LiCu2Rh3S6 (R-3)

LiCu2Rh3S6 was derived from LiRhS2 (P-3m1; itself a constructed crystal) by replacing 66.7% of the Li by Cu in an ordered pattern.

Method
Our DFT code relaxed the cell in HSE06, with our DFT code's soft PAW datasets, plane waves to 420 eV, Gaussian smearing of 0.02 eV. A copy was also relaxed with r2SCAN (our DFT code) and the machine-learned potential PET-OMat-S.

Computing times, on virtual CPUs of a shared AMD EPYC server
Method | k-points | One run
HSE06 (our DFT code) | 6×6×6 | 72 s on 6 CPUs
r2SCAN (our DFT code) | 6×6×6 | 63 s on 1 CPU
SCAN (GPAW) | 6×6×6 | not given
PBEsol0 (VASP) | 3×3×3 | not given
PET-OMat-S | n/a | under 1 s on 1 CPU
One run is the wall time to compute the 12-atom cell from scratch, at fixed geometry with those k-points, plus any analysis of its bands, orbitals and charges, which differs between methods. Semilocal runs correct the energies, forces and stresses of PBEsol0 (VASP) for a coarse k-mesh, and a single run's time leaves them out.

A machine-learned potential finds that this structure, once disturbed, distorts and gains at least 10 meV per atom. The formation energy's elemental references include the S8 molecule.

Structure
The crystal is trigonal (R-3). Its primitive cell in POSCAR format:
LiCu2Rh3S6
1.0
0 -6.1349 0
0 3.0674 -5.313
5.6209 3.0674 1.771
Cu Li S Rh
2 1 6 3
Direct
0.0004 0.0002 0.0006
0.333 0.6665 0.9994
0.6667 0.3333 0
0.1889 0.7634 0.2811
0.5177 0.4255 0.2811
0.8555 0.0922 0.2811
0.1445 0.9033 0.7189
0.4778 0.5745 0.7189
0.8156 0.2411 0.7189
0.3358 0.1679 0.5037
0.6667 0.8333 0.5
0.9975 0.4988 0.4963

Stability
At 0 K, HSE06 finds it unstable, with imaginary vibration at the zone centre (down to 42i cm⁻¹).

Properties
Property | HSE06 | r2SCAN | PET-OMat-S
Band gap (eV) | 1.26 | 0.46 | n/a
Formation energy (eV/atom) | −0.662 | −0.593 | −0.449
Volume per atom (Å³) | 15.27 | 15.17 | 15.45
Harmonic-mean electron mass (m_e) | n/a | 0.304 | n/a
Harmonic-mean hole mass (m_e) | n/a | 0.59 | n/a

In HSE06 the gap is indirect. The hybrid PBEsol0 in the program VASP disagrees on the band gap, giving 1.92 eV.